Relaxed crystal structures

Be2(BF4)F3 (C2), relaxed in r2SCAN:
{"group": "C2", "cell": {"a": 8.484, "b": 4.807, "c": 6.47, "beta": 107.48}, "sites": [["Be", "4c", 0.8506, 0.5, 0.0763], ["B", "2b", 0, 0.6599, 0.5], ["F", "2a", 0, 0.424, 0], ["F", "4c", 0.7947, 0.8016, 0.0195], ["F", "4c", 0.9035, 0.4672, 0.333], ["F", "4c", 0.1024, 0.807, 0.4179]]}
